Relaxed point defects in InSb2Se (P-1)

Each is one defect in a periodic cell, named by the atoms that it adds and removes. Nearby atoms may have rearranged, and its site needn't be the most stable one. Unless it was free, the lattice is the bulk crystal's, which may come from another functional.

One In vacancy (In11Sb24Se12, charge -1), relaxed in r2SCAN+rVV10:
47
Lattice="3.2644 6.2757 -8.1476 -0.9279 8.2937 9.0764 12.3653 1.5835 -0.1848" pbc="T T T"
Sb 10.591 6.388 -4.677
Sb 2.434 5.426 -4.588
Sb 6.432 6.044 -4.583
Sb 10.481 8.995 -3.478
Sb 14.495 9.634 -3.502
Sb 6.245 8.698 -3.384
Sb 12.864 5.727 -3.033
Sb 8.629 5.364 -2.851
Sb 4.572 4.774 -2.797
Sb 9.792 12.568 -2.322
Sb 13.85 13.024 -2.259
Sb 5.74 12.065 -2.087
In 8.43 7.404 -0.873
In 12.586 7.704 -0.887
Se 11.293 2.988 -0.814
Se 7.052 2.54 -0.726
In 4.326 6.705 -0.712
Se 2.792 2.043 -0.6
In 9.653 14.436 -0.171
Se 12.283 10.291 -0.109
In 13.94 14.964 -0.148
Se 4.03 9.272 -0.035
Se 8.229 9.904 0.032
In 5.323 14.004 0.021
In 9.301 2.4 0.728
Se 10.588 6.774 0.685
In 4.945 1.883 0.81
Se 6.532 6.359 0.782
Se 2.374 5.755 0.914
Se 7.63 13.768 1.421
Se 11.799 14.242 1.375
In 6.198 8.922 1.533
In 10.389 9.305 1.544
Se 3.617 12.696 1.484
In 2.084 8.348 1.606
Sb 9.029 4.167 2.974
Sb 0.729 3.163 3.09
Sb 4.977 3.626 3.081
Sb 6.027 10.925 3.54
Sb 10.17 11.332 3.516
Sb 1.89 10.339 3.645
Sb 0.272 5.927 4.219
Sb 4.262 7.104 4.237
Sb 8.454 7.643 4.175
Sb 4.118 9.766 5.348
Sb 8.211 10.265 5.311
Sb 12.335 10.961 5.337

One Sb vacancy (In12Sb23Se12, charge -1), relaxed in r2SCAN+rVV10:
47
Lattice="3.2644 6.2757 -8.1476 -0.9279 8.2937 9.0764 12.3653 1.5835 -0.1848" pbc="T T T"
In 12.492 8.495 -7.091
Sb 12.07 10.325 -4.955
Sb 10.495 6.483 -4.562
Sb 6.435 5.774 -4.494
Sb 2.288 5.582 -4.416
Sb 5.405 8.467 -4.29
Sb 10.055 9.045 -3.355
Sb 14.128 9.583 -3.145
Sb 12.775 5.663 -3.005
Sb 4.466 4.608 -2.771
Sb 8.661 5.169 -2.772
Sb 5.707 12.067 -2.274
Sb 9.807 12.58 -2.3
Sb 14.043 13.105 -2.334
In 12.641 7.961 -1.099
Se 2.849 2.192 -0.661
Se 7.105 2.726 -0.605
In 4.332 6.451 -0.621
In 8.531 6.97 -0.615
Se 11.204 3.457 -0.325
Se 8.091 9.589 -0.214
Se 4.082 9.089 -0.135
Se 12.223 10.538 -0.078
Se 10.795 6.925 0.743
In 5.045 1.906 0.843
Se 2.245 5.78 0.905
Se 6.505 6.14 0.944
Se 11.881 14.316 1.1
In 1.102 1.368 1.232
Se 7.674 13.861 1.254
In 10.273 9.458 1.362
Se 3.541 13.326 1.353
In 2.059 8.398 1.527
In 6.181 8.77 1.497
Sb 4.563 3.564 3.055
Sb 6.011 10.839 3.438
Sb 10.064 11.417 3.388
Sb 1.916 10.393 3.54
Sb 4.36 7.01 4.115
Sb 8.541 7.427 4.1
Sb 0.231 6.419 4.176
Sb 8.245 10.074 5.146
Sb 12.279 10.726 5.063
Sb 4.115 9.616 5.207
In 10.564 9.206 7.596
In 6.415 8.414 7.772
In 2.227 7.839 7.854

One Sb vacancy (In12Sb23Se12, charge -3), relaxed in r2SCAN+rVV10:
47
Lattice="3.2644 6.2757 -8.1476 -0.9279 8.2937 9.0764 12.3653 1.5835 -0.1848" pbc="T T T"
In 12.489 8.427 -7.057
In 4.374 7.566 -6.892
Sb 12.054 10.326 -4.941
Sb 10.555 6.422 -4.627
Sb 6.525 5.679 -4.472
Sb 2.355 5.628 -4.414
Sb 5.419 8.371 -4.265
Sb 10.03 9.069 -3.33
Sb 14.146 9.627 -3.139
Sb 12.824 5.703 -3.027
Sb 4.518 4.607 -2.725
Sb 8.778 5.146 -2.748
Sb 5.715 12.045 -2.288
Sb 9.828 12.397 -2.342
Sb 14.076 13.106 -2.33
In 12.652 7.962 -1.084
In 8.522 7.161 -0.75
Se 2.866 2.128 -0.627
In 4.417 6.493 -0.599
Se 7.109 2.876 -0.529
Se 11.23 3.464 -0.278
Se 12.242 10.514 -0.064
Se 4.196 9.094 0.003
Se 8.107 9.718 -0.007
Se 10.787 6.886 0.674
In 5.101 1.876 0.851
Se 2.292 5.786 0.886
Se 6.601 6.044 0.892
Se 11.833 14.289 0.983
Se 7.747 13.849 1.224
Se 3.545 13.27 1.33
In 2.098 8.403 1.534
In 10.354 9.374 1.495
In 6.302 8.604 1.724
Sb 4.542 3.525 3.065
Sb 10.036 11.408 3.448
Sb 6.003 10.85 3.521
Sb 1.927 10.375 3.565
Sb 4.407 7.009 4.13
Sb 8.519 7.402 4.109
Sb 0.227 6.473 4.177
Sb 12.27 10.763 5.108
Sb 4.152 9.608 5.304
Sb 8.196 10.106 5.264
In 6.39 8.561 7.515
In 10.538 9.207 7.591
In 2.279 7.774 7.89

One Se vacancy (In12Sb24Se11, charge -2), relaxed in r2SCAN+rVV10:
47
Lattice="3.2644 6.2757 -8.1476 -0.9279 8.2937 9.0764 12.3653 1.5835 -0.1848" pbc="T T T"
In 12.45 8.186 -7.045
In 4.222 7.123 -6.891
In 8.346 7.565 -6.864
Sb 8.032 9.783 -5.071
Sb 4.035 9.241 -4.997
Sb 2.319 5.44 -4.276
Sb 6.449 5.937 -4.318
Sb 10.558 6.626 -4.269
Sb 14.428 9.762 -3.411
Sb 10.268 9.339 -3.321
Sb 6.18 8.599 -3.223
Sb 8.688 5.139 -2.667
Sb 4.547 4.577 -2.645
Sb 12.81 5.839 -2.615
In 3.97 6.664 -0.63
In 8.556 7.002 -0.512
In 13.21 7.82 -0.465
Se 11.131 3.038 -0.438
Se 6.957 2.522 -0.337
Se 8.186 9.683 -0.28
Se 12.366 10.465 -0.314
Se 2.909 2.039 -0.244
Se 3.94 9.346 -0.051
Se 6.325 6.368 0.884
Se 10.839 7.044 0.914
Se 7.69 13.449 1.054
Se 11.787 14.023 1.062
In 10.387 9.689 1.223
Se 3.592 12.96 1.186
In 6.152 9.012 1.357
In 2.067 8.291 1.735
Sb 8.971 4.032 2.972
Sb 6.063 10.966 3.435
Sb 10.146 11.545 3.392
Sb 1.91 10.621 3.513
Sb 4.317 6.98 3.918
Sb 8.505 7.476 3.932
Sb 0.287 6.574 4.042
Sb 12.422 10.794 5.03
Sb 4.115 9.669 5.113
Sb 8.29 10.098 5.061
Sb 10.745 6.877 5.624
Sb 6.555 6.343 5.715
Sb 2.44 5.869 5.759
In 2.217 7.906 7.744
In 6.332 8.387 7.686
In 10.475 8.853 7.662

One Se vacancy (In12Sb24Se11, charge -4), relaxed in r2SCAN+rVV10:
47
Lattice="3.2644 6.2757 -8.1476 -0.9279 8.2937 9.0764 12.3653 1.5835 -0.1848" pbc="T T T"
In 12.46 8.191 -6.954
In 4.217 7.188 -6.901
In 8.374 7.566 -6.852
Sb 8.084 9.8 -5.054
Sb 2.378 5.386 -4.353
Sb 6.487 5.94 -4.36
Sb 10.639 6.475 -4.41
Sb 14.429 9.744 -3.451
Sb 6.19 8.619 -3.25
Sb 10.32 9.265 -3.345
Sb 8.725 5.174 -2.701
Sb 12.863 5.777 -2.722
Sb 4.608 4.604 -2.641
Sb 9.845 12.478 -2.401
In 3.899 6.814 -0.684
In 8.431 7.232 -0.721
In 13.024 7.976 -0.734
Se 11.128 2.992 -0.471
Se 6.993 2.504 -0.308
Se 2.936 2.037 -0.248
Se 12.281 10.586 -0.224
Se 3.978 9.525 -0.063
Se 8.199 9.874 -0.147
Se 10.794 6.927 0.65
Se 6.287 6.424 0.828
Se 7.69 13.437 1.084
Se 11.811 13.961 1.205
Se 3.633 12.986 1.258
In 6.136 9.046 1.387
In 10.421 9.497 1.386
In 2.108 8.238 1.66
Sb 8.955 4.15 2.984
Sb 0.75 3.044 3.128
Sb 10.064 11.473 3.448
Sb 1.853 10.564 3.455
Sb 6.058 10.956 3.504
Sb 4.35 6.958 3.985
Sb 8.505 7.444 4.015
Sb 0.271 6.497 4.065
Sb 12.39 10.776 5.027
Sb 4.054 9.738 5.163
Sb 8.226 10.112 5.202
Sb 10.761 6.822 5.68
Sb 2.455 5.801 5.785
In 6.401 8.329 7.707
In 2.25 7.879 7.752
In 10.474 8.753 7.764

One interstitial In atom (In13Sb24Se12, charge +1), relaxed in r2SCAN+rVV10:
49
Lattice="3.2644 6.2757 -8.1476 -0.9279 8.2937 9.0764 12.3653 1.5835 -0.1848" pbc="T T T"
In 12.488 8.326 -7.2
In 4.248 6.855 -6.909
Sb 3.959 8.917 -5.026
Sb 10.591 6.454 -4.554
Sb 2.363 5.401 -4.365
Sb 6.526 5.736 -4.436
Sb 10.409 9.124 -3.494
Sb 6.261 8.367 -3.405
Sb 14.25 9.575 -3.423
Sb 12.784 5.757 -2.833
Sb 8.765 5.298 -2.66
Sb 4.537 4.799 -2.588
Sb 14.008 12.924 -2.499
Sb 9.847 12.429 -2.356
Sb 5.798 11.94 -2.235
In 12.328 8.325 -1.247
In 4.565 7.161 -0.994
In 8.507 7.46 -0.803
Se 7.074 2.3 -0.645
Se 11.289 2.708 -0.614
Se 2.808 1.716 -0.472
In 13.809 14.661 -0.26
Se 12.189 10.855 -0.11
In 5.614 13.696 -0.07
In 9.695 14.21 -0.14
Se 4.143 9.611 -0.033
Se 8.176 10.029 -0.038
Se 2.298 6.281 0.323
Se 6.503 6.484 0.739
Se 10.767 7.141 0.651
In 5.044 1.623 0.944
Se 3.648 12.622 1.423
Se 11.836 13.983 1.437
In 2.065 8.757 1.452
In 10.37 9.656 1.476
Se 7.716 13.535 1.525
In 6.26 9.014 1.575
In 2.05 5.101 2.647
Sb 8.975 4.137 2.867
Sb 4.76 3.56 3.01
Sb 10.074 11.434 3.646
Sb 6.074 10.848 3.733
Sb 1.939 10.461 3.756
Sb 8.473 7.529 4.099
Sb 4.364 7.109 4.216
Sb 0.306 6.701 4.406
Sb 4.111 9.657 5.449
Sb 8.269 10.062 5.393
Sb 12.287 11.072 5.404

One interstitial In atom (In13Sb24Se12, charge +3), relaxed in r2SCAN+rVV10:
49
Lattice="3.2644 6.2757 -8.1476 -0.9279 8.2937 9.0764 12.3653 1.5835 -0.1848" pbc="T T T"
Sb 12.231 10.424 -5.003
Sb 6.709 5.013 -4.877
In 6.287 7.689 -4.939
Sb 10.548 6.614 -4.692
Sb 2.361 5.522 -4.621
Sb 14.444 9.59 -3.377
Sb 10.33 9.126 -3.282
Sb 12.796 5.863 -3.084
Sb 4.543 4.622 -2.973
Sb 8.807 5.145 -2.948
Sb 5.974 9.351 -2.708
Sb 9.825 12.557 -2.179
Sb 14.022 13.123 -2.23
In 4.36 6.427 -0.752
In 8.467 6.906 -0.751
In 12.607 7.542 -0.789
Se 7.002 2.757 -0.713
Se 11.103 3.329 -0.701
Se 2.838 2.43 -0.643
Se 12.304 10.148 -0.21
Se 4.14 9.044 -0.069
Se 8.098 9.52 -0.13
Se 6.52 5.889 0.809
Se 10.635 6.657 0.805
In 5.017 2.055 0.889
In 9.129 2.437 0.896
Se 2.409 5.613 0.945
In 0.892 1.514 0.973
Se 11.764 14.393 1.298
In 10.326 9.278 1.386
Se 3.559 13.429 1.415
Se 7.589 13.95 1.352
In 2.082 8.232 1.532
In 6.237 8.439 1.502
Sb 4.818 3.83 3.315
Sb 0.63 3.303 3.351
Sb 10.052 11.326 3.355
Sb 1.905 10.331 3.455
Sb 6.027 10.401 3.513
Sb 4.479 7.006 4.123
Sb 8.529 7.349 4.166
Sb 0.173 6.552 4.255
Sb 12.309 10.848 5.09
Sb 8.283 10.028 5.218
Sb 3.968 9.647 5.341
Sb 2.451 6.07 5.905
In 10.481 8.944 7.84
In 2.21 8.07 7.909
In 6.354 8.375 7.885

One interstitial In atom (In13Sb24Se12, charge -1), relaxed in r2SCAN+rVV10:
49
Lattice="3.2644 6.2757 -8.1476 -0.9279 8.2937 9.0764 12.3653 1.5835 -0.1848" pbc="T T T"
In 4.197 7.254 -7.002
In 12.505 8.06 -6.962
In 8.391 7.28 -6.597
Sb 2.21 5.456 -4.367
Sb 6.52 5.964 -4.434
Sb 10.562 6.531 -4.44
Sb 14.444 9.698 -3.459
Sb 6.132 8.605 -3.294
Sb 10.414 9.187 -3.35
Sb 4.532 4.556 -2.814
Sb 8.671 5.254 -2.686
Sb 12.803 5.787 -2.7
Sb 9.905 12.504 -2.431
In 4.28 7.291 -1.164
In 12.58 7.92 -0.832
In 8.474 7.296 -0.722
Se 11.091 2.875 -0.518
Se 3.033 1.776 -0.324
Se 7.026 2.236 -0.329
Se 8.19 9.92 -0.269
In 9.618 14.31 -0.291
In 13.799 14.897 -0.339
Se 12.319 10.52 -0.21
In 5.579 13.792 -0.208
Se 3.993 9.819 0.003
In 4.771 4.157 0.192
Se 2.454 6.073 0.801
Se 6.364 6.633 0.764
Se 10.632 7.059 0.836
Se 7.744 13.11 1.208
Se 11.846 13.828 1.173
In 6.168 9.237 1.406
In 10.314 9.693 1.358
In 2.139 8.643 1.526
Se 3.573 12.977 1.455
Sb 8.949 4.059 2.913
Sb 0.73 3.022 3.095
Sb 4.852 3.722 3.2
Sb 10.113 11.515 3.533
Sb 1.846 10.494 3.645
Sb 6.036 10.99 3.628
Sb 4.447 6.78 3.997
Sb 8.498 7.58 3.989
Sb 0.248 6.574 4.095
Sb 12.352 10.711 5.176
Sb 8.254 10.148 5.254
Sb 4.04 9.871 5.358
Sb 10.739 6.81 5.625
Sb 2.438 5.722 5.744

One interstitial In atom (In13Sb24Se12, charge -3), relaxed in r2SCAN+rVV10:
49
Lattice="3.2644 6.2757 -8.1476 -0.9279 8.2937 9.0764 12.3653 1.5835 -0.1848" pbc="T T T"
In 12.419 8.381 -7.187
In 8.401 7.507 -6.733
In 4.3 6.787 -6.541
Sb 10.486 6.565 -4.544
Sb 6.493 5.959 -4.428
Sb 2.428 5.343 -4.337
Sb 10.308 9.22 -3.422
Sb 14.404 9.597 -3.375
Sb 6.271 8.674 -3.292
Sb 12.791 5.567 -2.912
Sb 8.744 5.265 -2.691
Sb 4.634 4.626 -2.645
Sb 14.009 13.014 -2.483
Sb 9.948 12.539 -2.385
Sb 5.794 11.927 -2.348
In 12.536 8.339 -1.285
In 4.328 7.054 -1.01
In 8.471 7.296 -0.731
Se 6.941 2.352 -0.493
Se 11.312 2.904 -0.418
In 13.853 14.913 -0.343
Se 2.941 1.724 -0.24
Se 8.173 9.889 -0.161
In 5.573 13.802 -0.233
In 9.655 14.36 -0.234
Se 4.069 9.596 -0.052
Se 12.262 10.848 -0.034
In 0.828 3.693 0.251
Se 2.361 6.084 0.725
Se 6.429 6.433 0.749
Se 10.733 7.088 0.697
Se 7.771 13.196 1.227
Se 3.642 12.664 1.304
Se 11.84 14.1 1.33
In 10.359 9.651 1.39
In 2.109 8.611 1.547
In 6.192 9.009 1.498
Sb 4.768 3.779 3.033
Sb 8.989 4.095 2.963
Sb 0.714 3.103 3.233
Sb 10.118 11.486 3.524
Sb 6.03 10.954 3.605
Sb 1.896 10.442 3.693
Sb 4.448 6.827 4.039
Sb 8.526 7.61 4.024
Sb 0.341 6.261 4.084
Sb 12.329 10.797 5.225
Sb 8.259 10.164 5.277
Sb 4.098 9.826 5.393

One interstitial Sb atom (In12Sb25Se12, charge +1), relaxed in r2SCAN+rVV10:
49
Lattice="3.2644 6.2757 -8.1476 -0.9279 8.2937 9.0764 12.3653 1.5835 -0.1848" pbc="T T T"
In 12.515 8.431 -7.225
In 4.231 7.095 -6.986
Sb 10.507 6.447 -4.69
Sb 2.361 5.471 -4.457
Sb 6.547 5.894 -4.527
Sb 10.45 9.091 -3.532
Sb 14.419 9.656 -3.481
Sb 6.223 8.529 -3.448
Sb 12.706 5.832 -3.007
Sb 4.589 4.852 -2.741
Sb 8.727 5.306 -2.746
Sb 13.949 12.892 -2.342
Sb 5.752 11.924 -2.211
Sb 9.908 12.364 -2.169
In 12.383 8.138 -1.158
In 4.401 7.078 -0.976
In 8.442 7.344 -0.773
Se 2.828 1.702 -0.659
Se 7.111 2.339 -0.684
Se 11.261 2.766 -0.708
In 13.803 14.682 -0.155
Se 2.333 5.352 -0.107
In 9.709 14.229 -0.055
Se 8.145 9.911 -0.004
Se 12.329 10.572 0.027
In 5.579 13.64 -0.018
Se 4.032 9.464 0.121
Se 6.42 6.373 0.741
Se 10.701 6.983 0.664
In 5.006 1.757 0.846
In 10.337 9.477 1.512
Se 3.613 12.752 1.54
Se 11.829 14.04 1.533
In 6.218 8.885 1.634
Se 7.683 13.632 1.559
In 2.118 8.613 1.768
Sb 2.386 5.805 2.44
Sb 9.02 4.187 2.897
Sb 0.717 2.935 3.031
Sb 4.822 3.645 2.99
Sb 10.064 11.364 3.59
Sb 6.102 10.847 3.698
Sb 1.922 10.562 3.777
Sb 8.443 7.477 4.206
Sb 0.178 6.632 4.465
Sb 4.444 7.208 4.475
Sb 12.302 10.996 5.323
Sb 8.264 10.072 5.398
Sb 4.121 9.88 5.531

One interstitial Sb atom (In12Sb25Se12, charge +3), relaxed in r2SCAN+rVV10:
49
Lattice="3.2644 6.2757 -8.1476 -0.9279 8.2937 9.0764 12.3653 1.5835 -0.1848" pbc="T T T"
Sb 10.532 6.455 -4.715
Sb 2.398 5.484 -4.563
Sb 6.528 5.894 -4.612
Sb 10.466 9.092 -3.508
Sb 14.438 9.761 -3.504
Sb 6.282 8.492 -3.394
Sb 12.759 5.961 -3.027
Sb 4.585 4.855 -2.82
Sb 8.692 5.292 -2.838
Sb 13.943 12.962 -2.328
Sb 5.712 11.962 -2.117
Sb 9.909 12.418 -2.114
In 12.374 8.073 -1.063
Se 11.177 2.911 -0.869
Se 2.895 1.829 -0.81
In 4.402 6.859 -0.836
Se 7.076 2.478 -0.747
In 8.443 7.216 -0.732
Se 8.159 9.81 -0.062
In 9.686 14.348 -0.06
In 13.791 14.769 -0.126
Se 2.312 5.26 0.003
Se 4.032 9.337 0.036
Se 12.311 10.521 0.009
In 5.583 13.732 0.04
Se 10.701 6.914 0.727
In 5.003 1.906 0.808
In 9.211 2.315 0.834
Se 6.429 6.299 0.845
In 0.926 1.22 0.891
In 10.303 9.444 1.519
Se 11.799 14.188 1.536
In 6.224 8.873 1.579
Se 3.558 13.09 1.638
Se 7.686 13.775 1.602
In 2.097 8.625 1.715
Sb 2.368 5.807 2.546
Sb 9.014 4.22 2.923
Sb 0.813 3.012 3.096
Sb 4.848 3.642 3.069
Sb 6.089 10.84 3.611
Sb 10.073 11.394 3.552
Sb 1.922 10.555 3.759
Sb 8.427 7.484 4.213
Sb 0.172 6.705 4.534
Sb 4.412 7.178 4.532
Sb 8.245 10.139 5.345
Sb 12.284 11.048 5.328
Sb 4.129 9.9 5.472

One interstitial Sb atom (In12Sb25Se12, charge -1), loosely relaxed in r2SCAN+rVV10:
49
Lattice="3.2644 6.2757 -8.1476 -0.9279 8.2937 9.0764 12.3653 1.5835 -0.1848" pbc="T T T"
In 4.261 7.141 -6.896
In 8.379 7.548 -6.925
Sb 10.551 6.5 -4.596
Sb 6.543 6.01 -4.517
Sb 2.368 5.514 -4.428
Sb 10.385 9.144 -3.479
Sb 6.193 8.602 -3.378
Sb 14.383 9.691 -3.437
Sb 12.795 5.776 -2.943
Sb 4.614 4.819 -2.782
Sb 8.708 5.298 -2.758
Sb 13.92 12.988 -2.374
Sb 9.901 12.497 -2.291
In 12.432 8.195 -1.191
In 4.365 7.084 -0.998
In 8.438 7.288 -0.739
Se 11.258 2.93 -0.607
Se 6.977 2.395 -0.485
Se 2.978 1.757 -0.422
In 13.781 14.878 -0.259
In 9.73 14.397 -0.215
Se 2.358 5.358 -0.143
In 5.545 13.782 -0.137
Se 8.164 9.846 -0.027
Se 3.977 9.476 0.136
Se 12.284 10.589 0.093
Se 10.735 6.98 0.624
Se 6.37 6.408 0.758
In 9.211 2.215 0.956
Se 7.769 13.288 1.242
Se 3.588 12.828 1.442
Se 11.825 14.137 1.437
In 6.181 8.944 1.616
In 10.332 9.456 1.57
In 2.057 8.609 1.818
Sb 2.424 5.797 2.409
Sb 8.971 4.216 2.947
Sb 4.821 3.526 2.977
Sb 0.715 3.057 3.07
Sb 6.074 10.977 3.644
Sb 10.088 11.478 3.584
Sb 1.907 10.661 3.735
Sb 8.471 7.6 4.125
Sb 0.133 6.676 4.334
Sb 4.412 7.286 4.33
Sb 8.246 10.168 5.342
Sb 12.316 11.05 5.317
Sb 4.099 9.985 5.462
Sb 2.45 5.771 5.832

One interstitial Sb atom (In12Sb25Se12, charge -3), relaxed in r2SCAN+rVV10:
49
Lattice="3.2644 6.2757 -8.1476 -0.9279 8.2937 9.0764 12.3653 1.5835 -0.1848" pbc="T T T"
In 8.416 7.607 -6.96
In 12.48 8.304 -7.01
In 4.239 7.116 -6.914
Sb 10.602 6.408 -4.665
Sb 6.56 5.956 -4.537
Sb 2.41 5.542 -4.43
Sb 10.378 9.303 -3.459
Sb 14.41 9.708 -3.394
Sb 6.219 8.538 -3.349
Sb 12.821 5.84 -2.948
Sb 4.66 4.759 -2.762
Sb 8.742 5.321 -2.774
Sb 13.91 12.998 -2.362
Sb 5.719 12.015 -2.275
Sb 9.936 12.408 -2.323
In 12.42 8.219 -1.208
In 4.388 7.115 -1.027
In 8.427 7.442 -0.863
Se 11.205 2.86 -0.572
Se 2.96 1.735 -0.426
Se 7.012 2.611 -0.323
In 13.733 14.833 -0.205
Se 2.384 5.415 -0.127
In 5.594 13.738 -0.084
Se 8.224 9.933 0.076
Se 12.22 10.568 0.102
Se 3.979 9.513 0.165
Se 10.734 6.833 0.431
Se 6.416 6.442 0.732
Se 7.846 13.389 1.241
Se 11.733 13.999 1.338
Se 3.591 12.799 1.451
In 6.215 8.952 1.59
In 2.012 8.638 1.788
In 10.391 9.226 1.755
Sb 2.363 5.849 2.434
Sb 9.014 4.251 2.949
Sb 4.812 3.503 2.998
Sb 0.738 3.03 3.074
Sb 6.037 10.924 3.65
Sb 10.01 11.554 3.58
Sb 1.852 10.677 3.718
Sb 8.486 7.524 4.074
Sb 4.417 7.171 4.295
Sb 0.078 6.726 4.353
Sb 12.252 11.115 5.319
Sb 8.21 10.178 5.351
Sb 4.076 9.916 5.469
In 6.413 8.393 7.688

One interstitial Sb atom (In12Sb25Se12, charge +2, atomic moments summing to 0.5 μB), relaxed in r2SCAN+rVV10:
49
Lattice="3.2644 6.2757 -8.1476 -0.9279 8.2937 9.0764 12.3653 1.5835 -0.1848" pbc="T T T"
Sb 10.523 6.47 -4.715
Sb 6.533 5.899 -4.583
Sb 2.378 5.506 -4.531
Sb 10.449 9.11 -3.539
Sb 14.415 9.716 -3.493
Sb 6.251 8.514 -3.434
Sb 12.739 5.926 -3.028
Sb 4.575 4.867 -2.796
Sb 8.706 5.317 -2.81
Sb 13.947 12.941 -2.31
Sb 5.732 11.95 -2.148
Sb 9.908 12.397 -2.12
In 12.389 8.126 -1.12
In 4.4 6.955 -0.892
Se 2.861 1.803 -0.768
Se 11.207 2.884 -0.819
In 8.445 7.294 -0.77
Se 7.088 2.441 -0.748
In 9.698 14.315 -0.052
In 13.79 14.762 -0.134
Se 2.319 5.306 -0.037
Se 8.151 9.855 -0.006
Se 12.311 10.555 0.031
In 5.58 13.712 0.011
Se 4.047 9.392 0.086
Se 10.709 6.936 0.669
In 4.998 1.886 0.801
Se 6.438 6.306 0.776
In 9.217 2.303 0.854
In 0.938 1.103 0.987
In 10.323 9.429 1.533
Se 11.807 14.174 1.548
In 6.229 8.836 1.627
Se 3.578 12.989 1.601
Se 7.678 13.758 1.59
In 2.106 8.637 1.74
Sb 2.376 5.834 2.506
Sb 9.012 4.245 2.912
Sb 4.826 3.666 3.023
Sb 0.753 3.01 3.076
Sb 6.094 10.839 3.636
Sb 10.07 11.38 3.556
Sb 1.922 10.575 3.767
Sb 8.434 7.493 4.232
Sb 0.171 6.682 4.521
Sb 4.431 7.194 4.513
Sb 12.29 11.035 5.32
Sb 8.25 10.13 5.368
Sb 4.126 9.891 5.49

One interstitial Se atom (In12Sb24Se13, charge +2), loosely relaxed in r2SCAN+rVV10:
49
Lattice="3.2644 6.2757 -8.1476 -0.9279 8.2937 9.0764 12.3653 1.5835 -0.1848" pbc="T T T"
Sb 6.477 5.311 -4.638
Sb 10.528 6.568 -4.599
Sb 2.459 4.883 -4.496
Se 4.25 7.025 -3.794
Sb 10.395 9.119 -3.34
Sb 14.403 10.369 -3.269
Sb 6.13 9.204 -3.229
Sb 8.701 5.222 -2.854
Sb 12.714 5.692 -2.931
Sb 4.609 4.207 -2.657
Sb 5.735 12.085 -2.264
Sb 9.887 12.55 -2.297
In 12.608 7.631 -0.861
In 8.496 7.144 -0.802
In 4.418 6.411 -0.701
Se 7.026 2.596 -0.562
Se 11.074 3.133 -0.644
Se 2.879 2.358 -0.443
Se 8.237 9.773 -0.215
Se 12.444 10.218 -0.174
In 13.756 15.055 -0.219
Se 4.03 9.051 -0.1
Se 2.418 5.485 0.828
Se 6.576 6.286 0.841
Se 10.632 6.805 0.774
In 9.173 2.252 1.009
In 0.874 1.428 1.071
In 5.045 1.765 1.069
Se 7.551 13.749 1.296
Se 11.768 14.198 1.345
In 6.247 8.933 1.353
In 10.402 9.436 1.385
Se 3.6 13.359 1.426
In 2.162 8.067 1.676
Sb 0.697 3.534 3.095
Sb 4.945 3.713 3.14
Sb 8.951 4.18 3.051
Sb 10.122 11.421 3.429
Sb 1.894 10.278 3.579
Sb 6.043 10.716 3.652
Sb 8.407 7.574 4.012
Sb 0.328 6.599 4.144
Sb 4.405 6.911 4.072
Sb 12.335 10.754 5.213
Sb 4.034 9.493 5.311
Sb 8.324 10.134 5.267
Sb 10.685 6.987 5.629
In 2.205 8.062 7.774
In 6.332 8.26 7.898

One interstitial Se atom (In12Sb24Se13, charge +4), loosely relaxed in r2SCAN+rVV10:
49
Lattice="3.2644 6.2757 -8.1476 -0.9279 8.2937 9.0764 12.3653 1.5835 -0.1848" pbc="T T T"
In 4.203 7.003 -7.447
In 12.483 8.127 -6.978
In 8.351 7.735 -6.917
Se 4.261 7.361 -4.912
Sb 6.558 5.372 -4.485
Sb 2.399 4.92 -4.44
Sb 10.559 6.501 -4.385
Sb 14.543 10.379 -3.51
Sb 10.433 9.189 -3.397
Sb 6.094 9.361 -3.3
Sb 12.775 5.739 -2.739
Sb 8.71 5.259 -2.581
Sb 4.573 4.527 -2.545
In 4.372 6.782 -0.752
In 12.615 7.828 -0.781
Se 11.065 2.638 -0.715
In 8.424 7.399 -0.75
Se 3.013 1.665 -0.552
Se 7.07 2.31 -0.394
Se 4.024 9.495 -0.256
Se 12.309 10.499 -0.315
Se 8.219 10.065 -0.206
In 9.642 14.325 -0.203
In 13.69 14.553 -0.175
In 5.684 13.574 -0.001
Se 10.592 7.066 0.816
Se 6.454 6.681 0.92
Se 2.409 6.085 0.975
In 6.163 9.317 1.294
In 2.083 8.728 1.413
In 10.367 9.683 1.387
Se 3.594 12.643 1.381
Se 11.751 13.786 1.416
Se 7.765 13.392 1.546
Sb 0.778 3.751 2.922
Sb 8.995 4.111 2.872
Sb 4.982 3.677 3.026
Sb 10.146 11.467 3.631
Sb 6.053 10.82 3.783
Sb 8.324 7.522 3.908
Sb 1.898 10.346 3.862
Sb 4.363 7.12 3.989
Sb 0.172 6.671 4.221
Sb 8.31 10.026 5.311
Sb 12.282 10.78 5.424
Sb 10.555 6.847 5.531
Sb 4.134 9.576 5.491
Sb 2.479 5.872 5.711
Sb 6.485 6.238 5.712

One interstitial Se atom (In12Sb24Se13, charge -2), loosely relaxed in r2SCAN+rVV10:
49
Lattice="3.2644 6.2757 -8.1476 -0.9279 8.2937 9.0764 12.3653 1.5835 -0.1848" pbc="T T T"
In 4.203 7.313 -7.071
In 8.353 7.824 -7.066
In 12.494 8.278 -6.909
Sb 10.598 6.516 -4.684
Sb 6.572 5.961 -4.568
Sb 2.35 5.642 -4.498
Sb 14.461 9.8 -3.493
Sb 6.251 8.544 -3.396
Sb 10.342 9.232 -3.447
Sb 12.803 5.929 -3.002
Sb 4.613 4.829 -2.819
Sb 8.752 5.309 -2.827
Sb 5.698 11.962 -2.254
Sb 13.917 13.008 -2.268
Sb 9.872 12.496 -2.211
In 12.41 7.987 -1.075
In 4.478 7.009 -0.971
In 8.449 7.473 -0.919
Se 2.949 1.754 -0.57
Se 11.116 2.914 -0.605
Se 7.085 2.605 -0.377
In 13.717 14.88 -0.179
In 5.603 13.695 -0.056
Se 2.466 5.368 -0.029
Se 12.231 10.42 -0.045
Se 4.063 9.394 0.133
Se 8.202 9.929 0.165
Se 10.671 6.755 0.554
Se 6.491 6.338 0.706
Se 11.761 13.937 1.335
Se 7.813 13.53 1.367
Se 3.561 12.955 1.508
In 2.009 8.71 1.658
In 6.264 8.791 1.683
In 10.387 9.208 1.735
Se 2.23 6.163 2.18
Sb 0.772 3.089 3.043
Sb 4.847 3.623 3.025
Sb 8.943 4.326 2.998
Sb 6.032 10.855 3.638
Sb 10.06 11.464 3.584
Sb 1.863 10.539 3.772
Sb 8.481 7.466 4.159
Sb 0.075 6.659 4.401
Sb 4.404 7.145 4.352
Sb 12.275 10.908 5.32
Sb 8.2 10.208 5.367
Sb 4.111 9.79 5.466
In 6.448 8.36 7.821
